Relaxed structures: Pnma Ni2Ge(100) on P4/mbm Hf3Si2(100)

1 cell of Ni2Ge(100) on 1 of Hf3Si2(100), with [010] along [001]; the film is strained by −2.5% and −3.8% in the plane and +4.4% along its normal. The learned potential PET-MAD placed the film on the substrate, for up to three pairs of terminations. DFT then relaxed up to 6 Å on each side of the interface, with the rest of the substrate held and the rest of the film rigid, and the same atoms of each slab alone.

The interface (10 Ge, 12 Hf, 20 Ni and 8 Si atoms), relaxed in r2SCAN+rVV10:
50
Lattice="3.6444 0 0 0 6.9865 0 0 0 40.32" pbc="T T F"
Si 0.001 2.727 7.039
Hf 1.821 4.595 7.444
Hf 1.821 1.242 8.356
Si 0 6.122 8.69
Hf 3.643 3.494 9.641
Si 0 0.864 10.433
Hf 1.822 5.783 10.799
Hf 1.822 2.263 11.878
Si 0 4.357 12.214
Hf 0 0 13.078
Si 0 2.629 13.942
Hf 1.822 4.703 14.288
Hf 1.822 1.212 15.384
Si 0 6.112 15.715
Hf 0 3.474 16.557
Si 3.644 0.853 17.482
Hf 1.822 5.772 17.775
Hf 1.822 2.285 18.849
Si 3.644 4.36 19.13
Hf 3.644 0.001 20.166
Ni 1.821 4.566 20.5
Ge 3.644 2.802 21.124
Ni 1.821 1.561 21.762
Ge 1.821 6.237 22.07
Ni 3.644 4.808 22.326
Ni 3.643 0.397 23.161
Ni 1.821 3.49 23.496
Ge 1.821 1.305 24.328
Ni 1.821 5.951 24.37
Ge 3.643 4.627 24.682
Ni 3.643 2.407 25.133
Ni 3.643 6.948 25.751
Ni 1.821 4.025 26.179
Ni 1.82 1.529 26.786
Ge 1.821 6.241 27.059
Ge 3.643 2.749 27.458
Ni 3.644 5.022 27.731
Ni 3.643 0.518 28.317
Ni 1.819 3.426 28.829
Ni 1.822 5.916 29.358
Ge 1.821 1.188 29.754
Ge 3.644 4.751 30.144
Ni 3.643 2.458 30.421
Ni 0 -0.001 30.904
Ni 1.821 3.931 31.431
Ni 1.823 1.525 32.052
Ni 0.001 5.08 32.576
Ge 0.002 2.824 32.855
Ge 1.823 6.295 33.01
Ni 0.001 0.589 33.368

The slab of P4/mbm Hf3Si2(100) alone (12 Hf and 8 Si atoms), relaxed in r2SCAN+rVV10:
20
Lattice="3.6444 0 0 0 6.9865 0 0 0 25.92" pbc="T T F"
Si 0.001 2.727 6.505
Hf 1.821 4.595 6.911
Hf 1.821 1.242 7.823
Si 0 6.122 8.157
Hf 3.643 3.494 9.108
Si 0 0.864 9.9
Hf 1.822 5.783 10.266
Hf 1.822 2.263 11.345
Si 0 4.357 11.681
Hf 0 0 12.545
Si 0 2.629 13.409
Hf 1.822 4.703 13.755
Hf 1.822 1.215 14.852
Si 0 6.111 15.175
Hf 0 3.477 16.04
Si 0 0.866 16.926
Hf 1.822 5.77 17.268
Hf 1.822 2.3 18.336
Si 0 4.335 18.691
Hf 0 6.976 19.434

The strained slab of Pnma Ni2Ge(100) alone (10 Ge and 20 Ni atoms), relaxed in r2SCAN+rVV10:
30
Lattice="3.6444 0 0 0 6.9865 0 0 0 25.6" pbc="T T F"
Ni 1.819 4.062 6.67
Ge 3.641 2.764 6.962
Ge 1.819 6.29 7.168
Ni 1.819 1.562 7.464
Ni 3.641 4.988 7.97
Ni 3.641 0.428 8.612
Ni 1.818 3.427 9.14
Ni 1.819 5.904 9.594
Ge 1.818 1.205 9.914
Ge 3.641 4.614 10.252
Ni 3.64 2.368 10.697
Ni 3.641 6.83 11.212
Ni 1.819 3.997 11.737
Ni 1.818 1.491 12.326
Ge 1.819 6.204 12.599
Ge 3.64 2.711 12.998
Ni 3.641 4.984 13.271
Ni 3.641 0.48 13.857
Ni 1.817 3.388 14.369
Ni 1.819 5.879 14.898
Ge 1.819 1.15 15.294
Ge 3.641 4.713 15.684
Ni 3.64 2.42 15.961
Ni 3.642 6.948 16.444
Ni 1.819 3.894 16.971
Ni 1.82 1.488 17.592
Ni 3.643 5.043 18.116
Ge 3.643 2.786 18.395
Ge 1.82 6.257 18.55
Ni 3.643 0.552 18.908

The interface (10 Ge, 12 Hf, 20 Ni and 8 Si atoms), relaxed in r2SCAN+rVV10:
50
Lattice="3.6444 0 0 0 6.9865 0 0 0 40.32" pbc="T T F"
Hf 1.819 1.184 7.101
Si 3.642 6.174 7.34
Hf 3.641 3.489 8.107
Si 3.642 0.877 9.057
Hf 1.821 5.804 9.41
Hf 1.821 2.3 10.423
Si 3.644 4.351 10.783
Hf 3.641 6.985 11.665
Si 0 2.629 12.506
Hf 1.822 4.703 12.852
Hf 1.822 1.21 13.925
Si 0 6.122 14.271
Hf 0 3.492 15.127
Si 0 0.863 15.999
Hf 1.823 5.803 16.371
Hf 1.823 2.309 17.347
Si 0.001 4.364 17.725
Hf 0 6.957 18.699
Si 0.001 2.562 19.387
Hf 1.823 4.612 19.756
Ni 0.002 1.079 21.104
Ni 0.002 3.509 21.508
Ge 0.001 5.803 21.473
Ge 1.824 2.248 22.018
Ni 1.824 6.945 22.347
Ni 1.824 4.511 22.931
Ni 0.002 1.633 23.562
Ni 0.002 6.091 23.918
Ge 0.002 3.856 24.337
Ge 1.824 0.348 24.668
Ni 1.824 2.626 25.069
Ni 1.825 5.137 25.575
Ni 0.002 0.981 26.106
Ni 0.002 3.48 26.711
Ge 0.003 5.754 26.985
Ge 1.824 2.26 27.384
Ni 1.825 6.974 27.657
Ni 1.824 4.491 28.243
Ni 0.001 1.583 28.755
Ni 0.003 6.079 29.284
Ge 0.003 3.821 29.68
Ge 1.825 0.258 30.07
Ni 1.824 2.551 30.347
Ni 1.826 5.01 30.83
Ni 0.003 1.078 31.357
Ni 0.004 3.484 31.978
Ni 1.826 6.915 32.502
Ge 1.827 2.185 32.781
Ge 0.004 5.7 32.936
Ni 1.827 4.42 33.294

The slab of P4/mbm Hf3Si2(100) alone (12 Hf and 8 Si atoms), relaxed in r2SCAN+rVV10:
20
Lattice="3.6444 0 0 0 6.9865 0 0 0 25.6" pbc="T T F"
Hf 1.819 1.184 6.517
Si 3.642 6.174 6.756
Hf 3.641 3.489 7.522
Si 3.642 0.877 8.473
Hf 1.821 5.804 8.826
Hf 1.821 2.3 9.839
Si 3.644 4.351 10.199
Hf 3.641 6.985 11.08
Si 0 2.629 11.922
Hf 1.822 4.703 12.268
Hf 1.822 1.21 13.34
Si 0 6.122 13.686
Hf 0 3.504 14.546
Si 0 0.881 15.423
Hf 1.822 5.813 15.776
Hf 1.822 2.3 16.851
Si 0 4.397 17.159
Hf 0 0.029 18.075
Si 0 2.724 18.892
Hf 1.822 4.709 19.123

The interface (10 Ge, 12 Hf, 20 Ni and 8 Si atoms), relaxed in r2SCAN+rVV10:
50
Lattice="3.6444 0 0 0 6.9865 0 0 0 40.32" pbc="T T F"
Hf 3.643 0.05 7.015
Si 3.644 2.673 7.763
Hf 1.821 4.725 8.15
Hf 1.822 1.208 9.191
Si 0 6.121 9.539
Hf 3.643 3.501 10.401
Si 0.001 0.863 11.271
Hf 1.822 5.775 11.617
Hf 1.822 2.283 12.675
Si 0 4.357 13.021
Hf 0 0 13.885
Si 0 2.629 14.75
Hf 1.822 4.703 15.1
Hf 1.822 1.222 16.202
Si 0 6.143 16.492
Hf 0 3.492 17.37
Si 0.001 0.944 18.28
Hf 1.823 5.826 18.528
Si 0.001 4.42 19.823
Hf 1.823 2.329 19.883
Ni 0 6.778 20.278
Ge 1.823 5.063 21.544
Ge 0.001 1.444 21.862
Ni 0.001 3.697 21.913
Ni 1.823 0.153 22.314
Ni 1.823 2.573 23.139
Ni 0.001 5.65 23.52
Ni 0.002 1.142 24.211
Ge 0.001 3.454 24.39
Ge 1.824 6.836 24.666
Ni 1.823 4.606 25.159
Ni 1.824 2.111 25.723
Ni 0.002 6.242 26.172
Ni 0.001 3.732 26.792
Ge 0.002 1.458 27.065
Ge 1.823 4.952 27.464
Ni 1.824 0.238 27.737
Ni 1.824 2.721 28.324
Ni 0 5.628 28.836
Ni 0.002 1.133 29.364
Ge 0.002 3.39 29.761
Ge 1.824 6.954 30.151
Ni 1.823 4.661 30.428
Ni 1.825 2.202 30.911
Ni 0.002 6.134 31.437
Ni 0.003 3.728 32.059
Ni 1.826 0.297 32.583
Ge 1.827 5.026 32.862
Ge 0.003 1.511 33.017
Ni 1.826 2.792 33.374

The slab of P4/mbm Hf3Si2(100) alone (12 Hf and 8 Si atoms), relaxed in r2SCAN+rVV10:
20
Lattice="3.6444 0 0 0 6.9865 0 0 0 25.92" pbc="T T F"
Hf 3.643 0.05 6.505
Si 3.644 2.673 7.254
Hf 1.821 4.725 7.64
Hf 1.822 1.208 8.682
Si 0 6.121 9.03
Hf 3.643 3.501 9.891
Si 0.001 0.863 10.761
Hf 1.822 5.775 11.107
Hf 1.822 2.283 12.166
Si 0 4.357 12.512
Hf 0 0 13.376
Si 0 2.629 14.24
Hf 1.822 4.719 14.581
Hf 1.822 1.204 15.678
Si 0 6.129 16.023
Hf 0 3.492 16.828
Si 0 0.882 17.776
Hf 1.822 5.726 18.122
Hf 1.822 2.446 19.028
Si 0 4.285 19.475
